Relaxed structures from a DFT study of a Si vacancy near the interface of SiO2 on the polar faces of 4H-SiC

They can include metastable forms and reference structures, such as a clean host or a free molecule. Learned potentials proposed many of the starting structures, and made any amorphous part.

A periodic cell (C91H8O63Si119, charge -4), relaxed in r2SCAN:
281
Lattice="11.0972 0 0 -0.4268 11.089 0 -0.8096 0.6209 25.9901" pbc="T T T"
C 4.052 4.627 0.505
C 4.925 1.624 0.641
C 3.159 7.617 0.626
C 7.951 1.036 0.733
C 0.964 5.29 0.727
C 6.149 6.854 0.698
C 8.266 9.021 0.695
C 10.842 0.102 0.753
C 1.879 2.373 0.751
C 10.005 3.044 0.773
C 7.021 3.882 0.774
C 9.174 6.058 0.805
C 0.173 8.28 0.797
C 5.294 9.806 0.775
C 2.308 10.552 0.754
Si 3.618 2.888 1.242
Si 2.747 5.844 1.185
Si 5.726 5.121 1.308
Si 4.868 8.076 1.343
Si 7.023 10.312 1.281
Si 1.448 0.654 1.385
Si 6.584 2.167 1.357
Si 0.597 3.565 1.389
Si 8.727 4.308 1.389
Si -0.236 6.576 1.439
Si 7.844 7.314 1.357
Si 1.883 8.809 1.35
Si 9.973 9.491 1.381
Si 4.025 11.034 1.367
Si 9.626 1.356 1.496
C 2.738 5.831 3.123
C 6.58 2.139 3.23
C 3.606 2.886 3.158
C 5.715 5.101 3.193
C 7.863 7.307 3.228
C 4.864 8.062 3.214
C 1.892 8.793 3.228
C 7.021 10.297 3.187
C 4.022 11.024 3.235
C 1.456 0.654 3.254
C 9.588 1.376 3.321
C 0.606 3.597 3.254
C 8.723 4.344 3.253
C -0.236 6.562 3.281
C 9.987 9.51 3.253
Si 2.326 4.114 3.832
Si 4.434 6.331 3.836
Si 6.576 8.559 3.848
Si 6.159 0.414 3.871
Si 3.17 1.164 3.868
Si 0.197 1.882 3.921
Si 8.285 2.618 3.897
Si 5.296 3.375 3.852
Si 10.434 4.832 3.898
Si 7.425 5.581 3.866
Si 1.482 7.058 3.864
Si 9.567 7.792 3.898
Si 3.593 9.295 3.879
Si 0.606 10.014 3.892
Si 8.71 10.74 3.905
C 6.154 0.398 5.748
C 5.296 3.367 5.737
C 2.329 4.111 5.729
C 7.425 5.581 5.742
C 4.436 6.329 5.726
C 1.475 7.058 5.747
C 6.572 8.548 5.734
C 3.168 1.158 5.756
C 0.186 1.88 5.783
C 8.282 2.616 5.762
C 10.429 4.835 5.761
C 9.565 7.792 5.767
C 3.589 9.288 5.76
C 0.603 10.013 5.774
C 8.707 10.737 5.772
Si 1.464 0.654 6.422
Si 9.564 1.378 6.397
Si 6.568 2.121 6.388
Si 3.597 2.879 6.407
Si 0.626 3.612 6.393
Si 8.714 4.347 6.387
Si 5.712 5.098 6.384
Si 2.746 5.831 6.408
Si -0.237 6.564 6.392
Si 7.845 7.312 6.388
Si 4.867 8.051 6.399
Si 1.89 8.782 6.415
Si 9.99 9.515 6.423
Si 6.999 10.259 6.419
Si 4.02 11.011 6.412
C 9.562 1.373 8.247
C 6.561 2.111 8.242
C 0.632 3.612 8.247
C 8.719 4.344 8.239
C 5.708 5.101 8.247
C -0.24 6.57 8.248
C 7.837 7.317 8.244
C 1.459 0.656 8.293
C 3.596 2.875 8.286
C 2.737 5.831 8.284
C 4.866 8.051 8.271
C 1.886 8.783 8.285
C 9.987 9.517 8.29
C 6.998 10.263 8.289
C 4.015 11.009 8.286
Si 7.855 0.908 8.934
Si 10.029 3.087 8.861
Si 6.978 3.84 8.85
Si 1.025 5.332 8.936
Si 9.132 6.103 8.863
Si 6.138 6.822 8.939
Si 0.176 8.284 8.932
Si 2.313 10.509 8.942
Si -0.685 11.247 8.933
Si 4.868 1.641 8.963
Si 1.894 2.389 8.95
Si 4.014 4.601 8.959
Si 3.172 7.554 8.966
Si 8.269 9.023 8.951
Si 5.289 9.77 8.961
C 10.053 3.062 10.696
C 6.974 3.829 10.665
C 9.114 6.105 10.7
C 7.861 0.912 10.801
C 1.894 2.394 10.84
C 4.013 4.605 10.834
C 1.013 5.328 10.802
C 6.128 6.821 10.807
C 3.173 7.563 10.84
C 0.166 8.275 10.803
C 8.263 9.01 10.831
C 5.284 9.771 10.826
C 2.304 10.512 10.811
C -0.689 11.245 10.808
C 4.865 1.644 10.864
Si 8.717 4.317 11.102
Si 1.452 0.659 11.435
Si -0.298 6.534 11.428
Si 9.977 9.51 11.435
Si 9.562 1.401 11.467
Si 6.598 2.157 11.478
Si 3.597 2.906 11.529
Si 0.592 3.616 11.485
Si 5.746 5.083 11.463
Si 2.742 5.844 11.54
Si 7.806 7.271 11.488
Si 1.878 8.777 11.451
Si 6.986 10.264 11.506
Si 4.013 10.988 11.499
Si 4.886 8.041 11.594
C 8.803 4.236 12.81
C 5.929 4.968 13.215
C 1.452 0.658 13.289
C 2.592 5.832 13.316
C -0.376 6.524 13.311
C 1.838 8.789 13.312
C 9.969 9.517 13.294
C 7.021 10.374 13.288
C 9.592 1.41 13.425
C 6.594 2.146 13.405
C 0.57 3.589 13.439
C 7.813 7.129 13.398
C 4.892 8.155 13.412
C 3.984 10.996 13.399
C 3.578 2.926 13.462
Si 7.635 5.278 13.746
Si 6.177 0.381 13.93
Si 8.353 2.802 13.865
Si 5.357 3.467 13.942
Si 10.198 4.743 13.853
Si 1.374 7.027 13.872
Si 9.49 7.768 13.881
Si 0.58 10.013 13.9
Si 8.652 10.745 13.904
Si 3.158 1.162 13.953
Si 0.2 1.861 13.991
Si 2.267 4.241 14.013
Si 3.561 9.193 14.007
Si 6.279 7.65 14.433
C 8.728 4.302 15.129
H 1.144 7.147 15.312
O 5.794 6.433 15.535
O 9.472 7.946 15.518
O 6.048 0.437 15.578
O 2.938 1.049 15.601
O 5.55 3.704 15.593
O 0.65 10.205 15.562
O 8.698 10.542 15.567
O 0.388 1.646 15.676
O 2.069 4.443 15.688
O 6.915 8.589 15.702
O 3.316 9.089 15.671
Si 8.416 9.035 16.108
Si 1.517 0.552 16.201
H 8.693 4.341 16.215
Si 5.532 5.117 16.387
H 10.376 1.651 17.05
Si 2.557 5.262 16.981
O 2.4 6.87 17.007
Si 6.222 0.769 17.106
Si 3.071 8.336 17.066
O 4.126 5.029 17.223
O 7.43 1.826 17.343
O 4.885 1.472 17.738
O 6.522 5.173 17.698
O 8.749 9.009 17.698
O 1.645 0.448 17.826
O 4.531 8.215 17.768
O 10.011 1.506 17.942
O 6.082 10.46 17.906
O 2.117 9.146 18.117
O 1.768 4.703 18.308
Si 8.619 2.156 18.372
O 8.807 3.763 18.587
Si 5.578 9.089 18.603
O 8.952 6.51 18.727
Si 8.388 8.027 18.904
Si 1.492 10.379 18.934
Si 4.587 2.223 19.129
O 6.776 8.091 19.05
Si 5.946 5.037 19.214
O 3.026 2.61 19.287
O 5.463 3.515 19.439
Si 8.712 5.099 19.496
Si 1.981 3.786 19.609
H 4.92 5.984 19.639
O 0.088 10.065 19.681
O 8.174 1.453 19.778
O 4.844 9.551 19.972
O 0.574 3.131 20.104
O 7.25 5.202 20.186
O 2.515 10.732 20.183
O 5.016 1.177 20.285
O 9.046 8.621 20.259
Si 4.08 10.784 20.648
O 9.819 4.935 20.672
Si -1.003 9.709 20.808
O 2.511 4.677 20.901
Si -0.472 3.652 21.237
Si 8.699 1.194 21.268
O 9.262 10.997 21.341
O 9.6 2.49 21.675
O 1.069 6.706 21.753
O -0.241 9.02 22.072
O 7.385 0.989 22.229
Si 1.689 5.259 22.17
O 4.555 10.69 22.206
O 0.455 4.218 22.469
Si 0.193 7.635 22.75
Si 5.645 11.552 23.055
O 9.969 6.786 23.196
O 2.536 5.532 23.523
O 5.221 1.582 23.827
O 1.133 7.917 24.045
O 8.84 4.451 24.086
O 4.088 3.697 24.218
O 9.747 2.019 24.303
O 5.078 5.985 24.312
O 3.924 8.173 24.269
O 6.659 8.251 24.275
O 2.377 10.107 24.329
O 8.709 10.361 24.328
O 6.172 10.665 24.287
O -0.004 11.24 24.326
O 2.623 1.569 24.357
Si 9.589 5.87 24.469
Si 3.675 5.174 24.625
Si 4.071 2.2 24.756
Si 5.311 7.508 24.831
Si 2.43 8.554 24.776
Si 7.308 9.672 24.839
Si 1.494 11.312 24.91
Si 9.626 11.618 24.888
Si 8.791 3.116 25.044
O 7.432 2.146 25.316
O -0.096 5.664 25.28
O 8.538 6.754 25.34
H 0.989 3.006 25.646
H 6.243 4.488 25.671
H -0.656 8.855 25.692
H 4.453 10.439 25.673

A periodic cell (C91H8O63Si119, charge -3, net moment 1 μB), relaxed in r2SCAN:
281
Lattice="11.0972 0 0 -0.4268 11.089 0 -0.8096 0.6209 25.9901" pbc="T T T"
C 4.053 4.623 0.507
C 4.924 1.621 0.643
C 3.16 7.612 0.626
C 7.951 1.03 0.732
C 0.963 5.287 0.725
C 6.147 6.851 0.699
C 8.265 9.016 0.695
C 10.842 0.099 0.754
C 1.877 2.368 0.752
C 10.006 3.038 0.776
C 7.022 3.877 0.773
C 9.174 6.054 0.805
C 0.173 8.275 0.796
C 5.294 9.802 0.774
C 2.308 10.546 0.752
Si 3.616 2.884 1.24
Si 2.743 5.84 1.181
Si 5.729 5.117 1.303
Si 4.867 8.073 1.339
Si 1.884 8.804 1.348
Si 7.022 10.308 1.276
Si 1.45 0.647 1.381
Si 6.587 2.162 1.354
Si 0.597 3.565 1.386
Si 8.728 4.305 1.39
Si -0.236 6.572 1.436
Si 7.844 7.309 1.354
Si 9.973 9.486 1.379
Si 4.024 11.029 1.365
Si 9.623 1.352 1.494
C 2.737 5.83 3.122
C 6.582 2.136 3.23
C 3.608 2.884 3.156
C 5.716 5.098 3.191
C 7.863 7.305 3.227
C 4.864 8.059 3.213
C 1.891 8.791 3.227
C 7.021 10.297 3.185
C 4.022 11.021 3.235
C 1.456 0.653 3.252
C 9.59 1.373 3.321
C 0.607 3.594 3.254
C 8.724 4.342 3.254
C -0.235 6.558 3.281
C 9.987 9.507 3.251
Si 2.328 4.112 3.831
Si 4.435 6.328 3.836
Si 6.578 8.556 3.848
Si 6.158 0.413 3.87
Si 3.172 1.164 3.866
Si 0.198 1.88 3.925
Si 8.286 2.618 3.896
Si 5.296 3.373 3.852
Si 10.433 4.83 3.898
Si 7.426 5.58 3.864
Si 1.482 7.058 3.863
Si 9.568 7.79 3.897
Si 3.592 9.292 3.877
Si 0.605 10.012 3.891
Si 8.713 10.736 3.905
C 6.154 0.399 5.747
C 5.297 3.367 5.737
C 2.33 4.112 5.727
C 7.426 5.581 5.741
C 4.437 6.329 5.725
C 1.475 7.059 5.746
C 6.573 8.55 5.733
C 3.168 1.159 5.755
C 0.186 1.881 5.785
C 8.283 2.617 5.762
C 10.43 4.835 5.761
C 9.566 7.793 5.766
C 3.59 9.289 5.758
C 0.604 10.014 5.773
C 8.708 10.738 5.772
Si 1.465 0.655 6.421
Si 9.564 1.379 6.397
Si 6.569 2.122 6.388
Si 3.598 2.88 6.405
Si 0.627 3.614 6.392
Si 8.715 4.348 6.386
Si 5.713 5.098 6.382
Si 2.746 5.831 6.406
Si -0.236 6.564 6.392
Si 7.846 7.312 6.385
Si 4.867 8.052 6.395
Si 1.89 8.783 6.412
Si 9.99 9.515 6.421
Si 6.999 10.26 6.417
Si 4.02 11.012 6.409
C 9.562 1.373 8.247
C 6.562 2.111 8.244
C 0.632 3.613 8.247
C 8.72 4.345 8.239
C 5.708 5.101 8.245
C -0.239 6.57 8.249
C 7.838 7.318 8.242
C 1.459 0.657 8.293
C 3.596 2.876 8.284
C 2.738 5.831 8.283
C 4.866 8.051 8.268
C 1.886 8.783 8.284
C 9.987 9.517 8.29
C 6.997 10.263 8.289
C 4.014 11.01 8.284
Si 6.979 3.84 8.849
Si 7.855 0.908 8.933
Si 1.894 2.39 8.948
Si 10.029 3.087 8.859
Si 1.026 5.332 8.935
Si 9.133 6.102 8.861
Si 6.142 6.821 8.93
Si 0.176 8.284 8.93
Si 8.269 9.023 8.948
Si 2.312 10.51 8.938
Si -0.685 11.248 8.931
Si 4.867 1.643 8.96
Si 4.015 4.602 8.956
Si 3.172 7.554 8.958
Si 5.288 9.771 8.952
C 10.052 3.062 10.695
C 6.974 3.83 10.665
C 9.116 6.105 10.7
C 7.859 0.91 10.806
C 1.894 2.395 10.838
C 4.014 4.607 10.832
C 1.015 5.33 10.804
C 6.132 6.822 10.801
C 3.174 7.565 10.839
C 0.167 8.276 10.804
C 8.262 9.012 10.832
C 5.28 9.773 10.823
C 2.303 10.514 10.809
C -0.689 11.245 10.807
C 4.865 1.645 10.864
Si 8.717 4.317 11.101
Si 1.45 0.662 11.432
Si -0.296 6.534 11.428
Si 1.876 8.782 11.448
Si 9.978 9.511 11.433
Si 9.562 1.401 11.464
Si 6.596 2.159 11.477
Si 3.595 2.909 11.527
Si 0.592 3.616 11.483
Si 5.748 5.084 11.459
Si 2.742 5.844 11.537
Si 7.812 7.27 11.486
Si 4.889 8.042 11.55
Si 6.982 10.263 11.498
Si 4.007 10.993 11.494
C 8.804 4.233 12.809
C 5.925 4.989 13.215
C 1.448 0.661 13.286
C 2.608 5.849 13.319
C -0.371 6.523 13.31
C 1.837 8.793 13.312
C 9.965 9.516 13.293
C 6.991 10.353 13.294
C 9.582 1.402 13.424
C 6.591 2.153 13.403
C 0.571 3.592 13.437
C 7.822 7.128 13.399
C 4.919 8.195 13.408
C 3.98 11 13.398
C 3.579 2.932 13.462
Si 7.639 5.275 13.742
Si 6.164 0.394 13.938
Si 8.351 2.803 13.867
Si 5.356 3.481 13.942
Si 10.199 4.742 13.854
Si 1.374 7.031 13.876
Si 9.5 7.767 13.885
Si 0.574 10.02 13.902
Si 8.646 10.736 13.91
Si 3.148 1.171 13.957
Si 0.196 1.861 13.992
Si 2.268 4.249 14.017
Si 3.535 9.223 14.021
Si 6.315 7.641 14.456
C 8.726 4.303 15.129
H 1.147 7.155 15.315
O 5.759 6.449 15.528
O 9.487 7.945 15.52
O 6.042 0.44 15.58
O 2.934 1.05 15.601
O 5.549 3.721 15.59
O 0.649 10.209 15.561
O 8.696 10.536 15.568
O 0.385 1.648 15.673
O 2.066 4.454 15.685
O 6.936 8.58 15.712
O 3.319 9.08 15.672
Si 8.437 9.031 16.125
Si 1.512 0.556 16.207
H 8.69 4.342 16.215
Si 5.522 5.129 16.393
Si 2.548 5.265 16.988
O 2.394 6.875 17.009
Si 6.222 0.769 17.112
H 10.372 1.662 17.058
Si 3.07 8.337 17.079
O 4.118 5.034 17.223
O 7.429 1.826 17.341
O 4.882 1.465 17.74
O 6.517 5.198 17.694
O 8.765 9.008 17.709
O 1.639 0.453 17.829
O 4.532 8.217 17.77
O 10.005 1.504 17.946
O 6.088 10.454 17.899
O 2.116 9.156 18.115
O 1.759 4.701 18.308
Si 8.615 2.157 18.377
O 8.802 3.765 18.584
Si 5.581 9.091 18.608
O 8.956 6.51 18.729
Si 8.393 8.024 18.916
Si 1.489 10.385 18.941
O 6.78 8.093 19.049
Si 4.588 2.225 19.129
Si 5.947 5.044 19.214
O 3.028 2.614 19.284
O 5.47 3.518 19.419
Si 8.714 5.099 19.499
Si 1.979 3.785 19.612
H 4.917 5.984 19.644
O 0.086 10.066 19.686
O 8.17 1.454 19.781
O 4.846 9.559 19.972
O 0.575 3.127 20.107
O 7.251 5.206 20.185
O 2.516 10.738 20.183
O 5.017 1.185 20.289
O 9.048 8.618 20.27
Si 4.08 10.79 20.649
O 9.82 4.931 20.673
Si -1.003 9.71 20.815
O 2.51 4.678 20.9
Si -0.471 3.649 21.239
Si 8.699 1.194 21.27
O 9.261 10.997 21.346
O 9.599 2.49 21.68
O 1.069 6.707 21.755
O -0.239 9.023 22.079
O 7.386 0.989 22.235
Si 1.688 5.26 22.169
O 4.553 10.693 22.208
O 0.455 4.218 22.472
Si 0.191 7.634 22.75
Si 5.646 11.549 23.056
O 9.967 6.783 23.197
O 2.536 5.533 23.524
O 5.227 1.579 23.836
O 8.833 4.447 24.093
O 1.128 7.911 24.051
O 4.083 3.693 24.222
O 9.752 2.016 24.305
O 5.081 5.978 24.317
O 3.924 8.164 24.269
O 6.661 8.244 24.278
O 2.38 10.1 24.332
O 8.711 10.356 24.333
O 6.171 10.659 24.289
O -0.003 11.234 24.327
O 2.625 1.563 24.36
Si 9.588 5.866 24.467
Si 3.674 5.172 24.621
Si 4.072 2.196 24.754
Si 5.312 7.503 24.828
Si 2.43 8.546 24.772
Si 7.308 9.667 24.836
Si 1.495 11.305 24.905
Si 9.627 11.614 24.885
Si 8.793 3.11 25.044
O 7.438 2.133 25.32
O -0.098 5.656 25.281
O 8.539 6.75 25.342
H 0.986 3.001 25.648
H 6.243 4.484 25.67
H -0.655 8.85 25.691
H 4.453 10.435 25.672

A periodic cell (C91H8O63Si119, charge +1, net moment 1 μB), relaxed in r2SCAN:
281
Lattice="11.0972 0 0 -0.4268 11.089 0 -0.8096 0.6209 25.9901" pbc="T T T"
C 4.063 4.638 0.504
C 4.932 1.639 0.649
C 3.167 7.627 0.612
C 7.962 1.043 0.735
C 0.974 5.304 0.724
C 6.158 6.867 0.694
C 8.278 9.029 0.7
C 10.852 0.115 0.759
C 1.889 2.387 0.759
C 10.016 3.054 0.782
C 7.036 3.894 0.774
C 9.186 6.07 0.812
C 0.185 8.292 0.799
C 5.303 9.82 0.782
C 2.318 10.564 0.755
Si 3.628 2.904 1.234
Si 2.756 5.857 1.164
Si 6.598 2.18 1.344
Si 5.741 5.134 1.289
Si 7.855 7.324 1.346
Si 4.876 8.088 1.322
Si 1.898 8.822 1.335
Si 7.035 10.324 1.265
Si 1.461 0.666 1.374
Si 0.608 3.583 1.379
Si 8.74 4.321 1.386
Si -0.222 6.589 1.43
Si 9.986 9.503 1.371
Si 4.034 11.046 1.359
Si 9.636 1.368 1.49
C 2.758 5.849 3.125
C 6.599 2.159 3.235
C 3.627 2.907 3.165
C 5.735 5.118 3.195
C 7.881 7.324 3.233
C 4.883 8.076 3.213
C 1.913 8.81 3.228
C 7.039 10.318 3.19
C 4.039 11.042 3.241
C 1.474 0.675 3.258
C 9.608 1.395 3.328
C 0.625 3.616 3.261
C 8.742 4.362 3.262
C -0.214 6.577 3.287
C 10.007 9.527 3.256
Si 5.317 3.396 3.842
Si 2.347 4.133 3.819
Si 4.456 6.347 3.821
Si 1.505 7.078 3.846
Si 6.597 8.576 3.83
Si 6.177 0.437 3.854
Si 3.191 1.187 3.851
Si 0.216 1.902 3.915
Si 8.304 2.639 3.885
Si 10.452 4.85 3.888
Si 7.445 5.6 3.852
Si 9.589 7.81 3.882
Si 3.614 9.312 3.86
Si 0.628 10.032 3.872
Si 8.733 10.758 3.891
C 2.352 4.136 5.738
C 4.467 6.351 5.733
C 1.506 7.081 5.748
C 6.602 8.573 5.736
C 6.179 0.43 5.752
C 3.194 1.187 5.758
C 0.209 1.907 5.795
C 8.306 2.64 5.771
C 5.325 3.395 5.753
C 10.452 4.857 5.772
C 7.453 5.604 5.75
C 9.597 7.815 5.77
C 3.622 9.31 5.763
C 0.636 10.038 5.772
C 8.735 10.764 5.777
Si 1.493 0.68 6.395
Si 9.587 1.406 6.383
Si 6.596 2.15 6.378
Si 3.624 2.907 6.387
Si 0.649 3.638 6.381
Si 8.738 4.368 6.372
Si 5.744 5.126 6.372
Si 2.776 5.854 6.383
Si -0.203 6.585 6.368
Si 7.877 7.336 6.36
Si 4.901 8.072 6.372
Si 1.921 8.805 6.386
Si 10.024 9.541 6.388
Si 7.025 10.29 6.383
Si 4.045 11.039 6.381
C 7.886 7.345 8.245
C 1.493 0.686 8.288
C 9.585 1.406 8.265
C 6.593 2.143 8.272
C 3.629 2.908 8.295
C 0.655 3.639 8.268
C 8.742 4.367 8.257
C 5.75 5.135 8.274
C 2.781 5.857 8.291
C -0.194 6.589 8.251
C 4.912 8.071 8.283
C 1.925 8.807 8.285
C 10.029 9.548 8.277
C 7.023 10.295 8.278
C 4.042 11.04 8.282
Si 9.182 6.119 8.826
Si 7.881 0.927 8.915
Si 4.893 1.67 8.937
Si 1.925 2.416 8.924
Si 10.048 3.122 8.861
Si 7.009 3.873 8.856
Si 4.056 4.63 8.935
Si 1.078 5.356 8.912
Si 6.206 6.854 8.924
Si 3.211 7.58 8.925
Si 0.214 8.309 8.895
Si 8.31 9.066 8.882
Si 5.314 9.803 8.899
Si 2.34 10.537 8.908
Si -0.649 11.282 8.893
C 10.055 3.108 10.735
C 7 3.863 10.718
C 9.198 6.112 10.678
C 1.926 2.424 10.837
C 1.095 5.347 10.828
C 3.229 7.591 10.85
C 0.206 8.3 10.793
C 8.311 9.091 10.772
C 5.299 9.815 10.798
C 2.328 10.539 10.802
C -0.651 11.296 10.784
C 7.875 0.923 10.85
C 4.885 1.672 10.876
C 4.074 4.641 10.857
C 6.243 6.871 10.88
Si 8.74 4.367 11.146
Si 1.478 0.692 11.406
Si 9.593 1.422 11.444
Si 5.811 5.119 11.44
Si -0.221 6.544 11.383
Si 8.017 7.357 11.443
Si 1.907 8.814 11.418
Si 10.029 9.575 11.363
Si 6.99 10.271 11.405
Si 6.606 2.176 11.463
Si 3.614 2.928 11.51
Si 0.622 3.629 11.462
Si 2.797 5.869 11.484
Si 4.943 8.113 11.464
Si 4.012 11.024 11.465
C 8.733 4.321 12.88
C 9.977 9.538 13.236
C 1.451 0.673 13.266
C 5.834 5.104 13.326
C -0.31 6.503 13.284
C 1.864 8.807 13.299
C 6.888 10.16 13.336
C 9.561 1.391 13.418
C 6.613 2.175 13.414
C 0.579 3.618 13.415
C 2.816 5.922 13.405
C 5.054 8.21 13.436
C 3.978 11.013 13.399
C 3.579 2.941 13.483
Si 9.431 7.743 13.555
Si 8.376 2.814 13.907
Si 10.209 4.75 13.879
Si 1.383 7.094 13.917
Si 0.577 10.041 13.889
Si 8.678 10.72 13.901
Si 6.087 0.468 13.988
Si 3.122 1.173 13.966
Si 0.207 1.86 13.997
Si 5.333 3.43 14.007
Si 7.659 5.285 14.018
Si 4.625 6.378 13.994
C 6.266 8.947 13.967
Si 2.258 4.223 14.066
Si 3.511 9.28 14.058
C 8.803 4.193 15.226
O 9.049 7.769 15.154
O 6.655 8.61 15.184
H 1.182 7.193 15.359
O 0.62 10.21 15.537
O 8.59 10.421 15.524
O 6.028 0.38 15.597
O 2.928 1.02 15.593
O 5.492 3.652 15.639
O 4.82 6.216 15.615
O 0.397 1.654 15.657
O 1.975 4.49 15.678
O 3.32 8.95 15.661
Si 8.203 8.904 15.916
Si 1.5 0.545 16.228
H 8.809 4.185 16.311
Si 5.174 4.945 16.574
H 10.375 1.756 17.132
Si 2.365 5.144 17.121
O 2.385 6.763 17.087
Si 3.045 8.246 17.128
Si 6.186 0.68 17.173
O 7.405 1.72 17.326
O 3.854 4.607 17.434
O 8.406 8.682 17.456
O 6.26 5.305 17.706
O 1.64 0.436 17.822
O 4.841 1.362 17.771
O 4.502 8.139 17.805
O 6.056 10.315 17.85
O 9.965 1.462 17.956
O 2.076 9.132 18.067
O 1.473 4.582 18.345
Si 8.56 2.092 18.403
O 8.679 3.711 18.538
O 8.879 6.402 18.696
Si 5.518 9.021 18.687
Si 8.272 7.891 18.867
Si 1.462 10.354 18.945
Si 4.528 2.178 19.149
O 6.683 7.998 19.148
O 2.973 2.591 19.253
Si 5.861 5 19.296
O 5.487 3.434 19.354
Si 8.667 5.009 19.512
O 0.035 10.061 19.613
Si 1.865 3.686 19.66
O 8.104 1.387 19.783
H 4.797 5.864 19.796
O 4.782 9.557 19.994
O 9.034 8.634 20.055
O 0.515 2.965 20.191
O 7.202 5.162 20.187
O 2.465 10.69 20.189
O 4.935 1.165 20.329
O 9.789 4.826 20.647
Si 10.051 9.675 20.745
Si 4.013 10.771 20.71
O 2.429 4.615 20.889
Si 8.634 1.124 21.285
Si -0.525 3.56 21.3
O 9.2 10.931 21.303
O 9.508 2.428 21.709
O 1.04 6.661 21.74
O -0.29 8.959 21.98
O 7.323 0.912 22.223
Si 1.641 5.218 22.184
O 4.491 10.655 22.25
O 0.402 4.18 22.498
Si 0.181 7.617 22.725
Si 5.601 11.511 23.089
O 9.959 6.78 23.193
O 2.516 5.499 23.516
O 5.209 1.565 23.845
O 1.136 7.947 23.998
O 8.831 4.46 24.099
O 4.114 3.704 24.224
O 9.768 2.036 24.313
O 5.074 5.994 24.306
O 3.933 8.185 24.259
O 6.68 8.245 24.275
O 2.392 10.128 24.332
O 8.702 10.382 24.329
O 6.148 10.645 24.323
O -0.003 11.232 24.328
O 2.61 1.596 24.37
Si 9.589 5.876 24.473
Si 3.676 5.178 24.608
Si 2.435 8.567 24.746
Si 4.066 2.211 24.757
Si 5.318 7.517 24.814
Si 7.316 9.668 24.837
Si 1.497 11.325 24.902
Si 9.632 11.629 24.883
Si 8.799 3.123 25.044
O 7.448 2.14 25.326
O -0.089 5.676 25.282
O 8.551 6.768 25.353
H 1 3.021 25.653
H 6.258 4.503 25.669
H -0.644 8.865 25.693
H 4.459 10.453 25.68
